Relaxed structures from a DFT study of SiIN(CH3)2 adsorbed on Si-terminated tetragonal MoSi2(112)

They can include metastable forms and reference structures, such as a clean host or a free molecule. Learned potentials proposed many of the starting structures, and made any amorphous part.

A slab (C2H6IMo24NSi61), relaxed in rev-vdW-DF2 with the first 48 atoms held:
95
Lattice="12.8556 0 0 -3.222 9.6417 0 0 0 25" pbc="T T F"
Si 3.178 3.18 6
Si 9.606 3.18 6
Si -0.039 6.394 6
Si 6.389 6.394 6
Si 3.172 9.608 6
Si 9.6 9.608 6
Si 5.609 2.397 6.673
Si 12.036 2.397 6.673
Si 2.392 5.611 6.673
Si 8.82 5.611 6.673
Si -0.825 8.825 6.673
Si 5.603 8.825 6.673
Mo 1.581 1.583 7.321
Mo 8.009 1.583 7.321
Mo 4.793 4.797 7.321
Mo 11.22 4.797 7.321
Mo 1.576 8.011 7.321
Mo 8.004 8.011 7.321
Si 3.982 0.769 7.968
Si 10.41 0.769 7.968
Si 0.765 3.983 7.968
Si 7.193 3.983 7.968
Si 3.977 7.197 7.968
Si 10.404 7.197 7.968
Si 3.196 3.199 8.641
Si 9.624 3.199 8.641
Si -0.02 6.413 8.641
Si 6.407 6.413 8.641
Si 3.191 9.627 8.641
Si 9.619 9.627 8.641
Mo 5.597 2.385 9.289
Mo 12.024 2.385 9.289
Mo 2.38 5.599 9.289
Mo 8.808 5.599 9.289
Mo -0.836 8.813 9.289
Mo 5.591 8.813 9.289
Si 1.57 1.571 9.937
Si 7.997 1.571 9.937
Si 4.781 4.785 9.937
Si 11.209 4.785 9.937
Si 1.564 7.999 9.937
Si 7.992 7.999 9.937
Si 4 0.787 10.609
Si 10.428 0.787 10.609
Si 0.784 4.001 10.609
Si 7.212 4.001 10.609
Si 3.995 7.215 10.609
Si 10.423 7.215 10.609
Mo 3.188 3.192 11.272
Mo 9.601 3.193 11.324
Mo -0.029 6.404 11.268
Mo 6.4 6.403 11.279
Mo 3.18 9.619 11.26
Mo 9.612 9.617 11.252
Si 5.619 2.369 11.827
Si -0.819 8.834 11.846
Si 12.035 2.407 11.868
Si 2.389 5.611 11.855
Si 8.847 5.589 11.866
Si 5.592 8.834 11.863
Si 7.997 8.035 12.626
Si 1.579 1.568 12.696
Si 8.016 1.594 12.74
Si 4.771 4.82 12.698
Si 1.571 8.017 12.723
Si 11.21 4.819 12.762
Mo 4.008 0.802 13.172
Mo 10.476 0.769 13.155
Mo 0.801 4.028 13.17
Mo 7.197 4.051 13.215
Mo -2.412 7.256 13.166
Mo 4.017 7.251 13.184
Si 9.616 9.573 13.849
Si 6.396 0.049 13.855
Si 9.868 3.083 13.938
Si 3.104 3.228 13.872
Si -0.049 6.409 13.861
Si 6.329 6.439 13.862
Si 5.417 2.651 14.258
Si -0.744 8.848 14.337
Si -0.523 2.242 14.38
Si 2.344 5.783 14.354
Si 8.619 6.054 14.373
Si 5.558 9.004 14.369
Si 8.192 3.644 15.416
H 10.783 4.972 16.15
N 8.683 5.285 16.196
H 6.654 5.747 16.642
C 10.019 5.356 16.839
C 7.651 5.872 17.088
H 10.251 6.405 17.082
H 7.852 6.946 17.229
I 7.782 2.098 17.353
H 10.013 4.752 17.759
H 7.672 5.358 18.061

A slab (C2H6IMo24NSi61), relaxed in rev-vdW-DF2 with the first 48 atoms held:
95
Lattice="12.8556 0 0 -3.222 9.6417 0 0 0 25" pbc="T T F"
Si 3.178 3.18 6
Si 9.606 3.18 6
Si -0.039 6.394 6
Si 6.389 6.394 6
Si 3.172 9.608 6
Si 9.6 9.608 6
Si 5.609 2.397 6.673
Si 12.036 2.397 6.673
Si 2.392 5.611 6.673
Si 8.82 5.611 6.673
Si -0.825 8.825 6.673
Si 5.603 8.825 6.673
Mo 1.581 1.583 7.321
Mo 8.009 1.583 7.321
Mo 4.793 4.797 7.321
Mo 11.22 4.797 7.321
Mo 1.576 8.011 7.321
Mo 8.004 8.011 7.321
Si 3.982 0.769 7.968
Si 10.41 0.769 7.968
Si 0.765 3.983 7.968
Si 7.193 3.983 7.968
Si 3.977 7.197 7.968
Si 10.404 7.197 7.968
Si 3.196 3.199 8.641
Si 9.624 3.199 8.641
Si -0.02 6.413 8.641
Si 6.407 6.413 8.641
Si 3.191 9.627 8.641
Si 9.619 9.627 8.641
Mo 5.597 2.385 9.289
Mo 12.024 2.385 9.289
Mo 2.38 5.599 9.289
Mo 8.808 5.599 9.289
Mo -0.836 8.813 9.289
Mo 5.591 8.813 9.289
Si 1.57 1.571 9.937
Si 7.997 1.571 9.937
Si 4.781 4.785 9.937
Si 11.209 4.785 9.937
Si 1.564 7.999 9.937
Si 7.992 7.999 9.937
Si 4 0.787 10.609
Si 10.428 0.787 10.609
Si 0.784 4.001 10.609
Si 7.212 4.001 10.609
Si 3.995 7.215 10.609
Si 10.423 7.215 10.609
Mo 3.187 3.194 11.269
Mo 9.613 3.188 11.26
Mo -0.033 6.405 11.27
Mo 6.402 6.404 11.259
Mo 3.185 9.62 11.262
Mo 9.604 9.613 11.286
Si 5.622 2.396 11.848
Si 2.397 5.611 11.847
Si 12.034 2.407 11.852
Si 8.814 5.603 11.867
Si -0.824 8.827 11.859
Si 5.599 8.817 11.858
Si 7.999 7.998 12.487
Si 1.601 1.611 12.695
Si 7.997 1.584 12.729
Si 4.773 4.798 12.716
Si 11.206 4.79 12.746
Si 1.561 8.005 12.714
Mo 4.019 0.813 13.177
Mo 10.46 0.761 13.201
Mo 0.799 4.037 13.185
Mo 7.25 4.031 13.193
Mo 4.028 7.234 13.183
Mo 10.401 7.24 13.207
Si 6.321 0 13.835
Si 9.639 3.127 13.828
Si 0.034 0.028 13.868
Si 3.143 3.217 13.872
Si -0.064 6.414 13.867
Si 6.396 6.404 13.86
Si -0.757 2.447 14.347
Si 5.511 2.662 14.322
Si 2.375 5.794 14.332
Si -0.739 8.862 14.356
Si 5.354 9.175 14.474
Si 9.104 5.444 14.552
Si 8.037 8.093 14.879
N 9.185 5.313 16.276
H 7.868 3.665 16.368
H 10.544 6.909 16.498
C 8.398 4.355 17.039
I 5.168 9.36 17
C 9.971 6.205 17.116
H 9.049 3.763 17.706
H 7.646 4.875 17.661
H 10.68 5.623 17.732
H 9.319 6.785 17.794

A slab (C2H6IMo24NSi61), relaxed in rev-vdW-DF2 with the first 48 atoms held:
95
Lattice="12.8556 0 0 -3.222 9.6417 0 0 0 25" pbc="T T F"
Si 3.178 3.18 6
Si 9.606 3.18 6
Si -0.039 6.394 6
Si 6.389 6.394 6
Si 3.172 9.608 6
Si 9.6 9.608 6
Si 5.609 2.397 6.673
Si 12.036 2.397 6.673
Si 2.392 5.611 6.673
Si 8.82 5.611 6.673
Si -0.825 8.825 6.673
Si 5.603 8.825 6.673
Mo 1.581 1.583 7.321
Mo 8.009 1.583 7.321
Mo 4.793 4.797 7.321
Mo 11.22 4.797 7.321
Mo 1.576 8.011 7.321
Mo 8.004 8.011 7.321
Si 3.982 0.769 7.968
Si 10.41 0.769 7.968
Si 0.765 3.983 7.968
Si 7.193 3.983 7.968
Si 3.977 7.197 7.968
Si 10.404 7.197 7.968
Si 3.196 3.199 8.641
Si 9.624 3.199 8.641
Si -0.02 6.413 8.641
Si 6.407 6.413 8.641
Si 3.191 9.627 8.641
Si 9.619 9.627 8.641
Mo 5.597 2.385 9.289
Mo 12.024 2.385 9.289
Mo 2.38 5.599 9.289
Mo 8.808 5.599 9.289
Mo -0.836 8.813 9.289
Mo 5.591 8.813 9.289
Si 1.57 1.571 9.937
Si 7.997 1.571 9.937
Si 4.781 4.785 9.937
Si 11.209 4.785 9.937
Si 1.564 7.999 9.937
Si 7.992 7.999 9.937
Si 4 0.787 10.609
Si 10.428 0.787 10.609
Si 0.784 4.001 10.609
Si 7.212 4.001 10.609
Si 3.995 7.215 10.609
Si 10.423 7.215 10.609
Mo 3.172 3.188 11.281
Mo 9.631 3.204 11.302
Mo -0.025 6.396 11.282
Mo 6.392 6.399 11.262
Mo 3.176 9.62 11.265
Mo 9.621 9.619 11.292
Si 5.615 2.394 11.865
Si 12.017 2.407 11.852
Si 2.406 5.605 11.877
Si 8.809 5.606 11.854
Si -0.816 8.82 11.872
Si 5.599 8.824 11.853
Si 11.203 4.834 12.522
Si 1.622 1.565 12.663
Si 7.991 1.574 12.732
Si 4.786 4.792 12.744
Si 1.604 8.031 12.694
Si 7.956 7.995 12.675
Mo 4.017 0.817 13.183
Mo 10.459 0.797 13.157
Mo 0.746 4.038 13.232
Mo 7.261 4.021 13.186
Mo -2.395 7.212 13.157
Mo 4.024 7.242 13.171
Si 6.374 0.01 13.873
Si 3.157 3.221 13.884
Si 9.632 3.162 13.896
Si -0.005 6.442 13.855
Si 6.341 6.443 13.87
Si 9.579 9.418 13.886
Si -0.356 1.995 14.324
Si 8.662 5.88 14.327
Si 5.524 9.056 14.341
Si 5.554 2.603 14.367
Si 2.418 5.767 14.401
Si -0.677 8.815 14.395
Si -1.214 4.248 15.01
N -0.704 2.584 16.071
H 10.198 1.78 16.264
H 1.284 3.294 16.322
C 11.106 1.909 16.866
C 0.528 2.732 16.887
H 0.929 1.734 17.13
I -1.612 5.649 17.122
H 11.46 0.913 17.182
H 10.882 2.517 17.756
H 0.291 3.275 17.814

A slab (C2H6IMo24NSi61), relaxed in rev-vdW-DF2 with the first 48 atoms held:
95
Lattice="12.8556 0 0 -3.222 9.6417 0 0 0 25" pbc="T T F"
Si 3.178 3.18 6
Si 9.606 3.18 6
Si -0.039 6.394 6
Si 6.389 6.394 6
Si 3.172 9.608 6
Si 9.6 9.608 6
Si 5.609 2.397 6.673
Si 12.036 2.397 6.673
Si 2.392 5.611 6.673
Si 8.82 5.611 6.673
Si -0.825 8.825 6.673
Si 5.603 8.825 6.673
Mo 1.581 1.583 7.321
Mo 8.009 1.583 7.321
Mo 4.793 4.797 7.321
Mo 11.22 4.797 7.321
Mo 1.576 8.011 7.321
Mo 8.004 8.011 7.321
Si 3.982 0.769 7.968
Si 10.41 0.769 7.968
Si 0.765 3.983 7.968
Si 7.193 3.983 7.968
Si 3.977 7.197 7.968
Si 10.404 7.197 7.968
Si 3.196 3.199 8.641
Si 9.624 3.199 8.641
Si -0.02 6.413 8.641
Si 6.407 6.413 8.641
Si 3.191 9.627 8.641
Si 9.619 9.627 8.641
Mo 5.597 2.385 9.289
Mo 12.024 2.385 9.289
Mo 2.38 5.599 9.289
Mo 8.808 5.599 9.289
Mo -0.836 8.813 9.289
Mo 5.591 8.813 9.289
Si 1.57 1.571 9.937
Si 7.997 1.571 9.937
Si 4.781 4.785 9.937
Si 11.209 4.785 9.937
Si 1.564 7.999 9.937
Si 7.992 7.999 9.937
Si 4 0.787 10.609
Si 10.428 0.787 10.609
Si 0.784 4.001 10.609
Si 7.212 4.001 10.609
Si 3.995 7.215 10.609
Si 10.423 7.215 10.609
Mo 3.182 3.184 11.261
Mo 9.618 3.184 11.257
Mo -0.024 6.41 11.263
Mo 6.403 6.398 11.265
Mo 3.183 9.619 11.321
Mo 9.609 9.614 11.267
Si 5.568 2.427 11.836
Si 8.825 5.612 11.845
Si -0.831 8.839 11.825
Si 12.039 2.404 11.852
Si 2.397 5.611 11.864
Si 5.586 8.816 11.875
Si 8.104 1.579 12.609
Si 1.581 1.56 12.743
Si 4.808 4.758 12.74
Si 11.228 4.774 12.738
Si 1.608 7.997 12.678
Si 8.018 7.985 12.707
Mo 3.983 0.828 13.212
Mo 10.457 0.806 13.178
Mo 0.809 4.021 13.171
Mo 7.262 4.019 13.154
Mo 4.036 7.204 13.179
Mo 10.438 7.228 13.173
Si 0.014 6.338 13.826
Si 3.212 3.121 13.866
Si 9.661 3.143 13.86
Si 6.429 6.314 13.868
Si 9.638 9.562 13.859
Si 6.125 2.078 14.185
Si -0.571 2.279 14.335
Si 9.04 5.507 14.316
Si -0.591 8.611 14.333
Si 5.933 8.646 14.345
Si 3.199 9.306 14.281
Si 2.703 5.426 14.36
Si 4.56 0.218 15.563
N -0.153 8.832 16.222
H 1.851 0.936 16.303
H 0.959 7.058 16.559
C 2.038 0.027 16.894
C 0.15 7.63 17.032
H -2.119 9.092 16.973
H -0.747 6.994 17.105
I 5.152 1.805 17.444
H 2.39 0.315 17.896
H 0.465 7.94 18.041
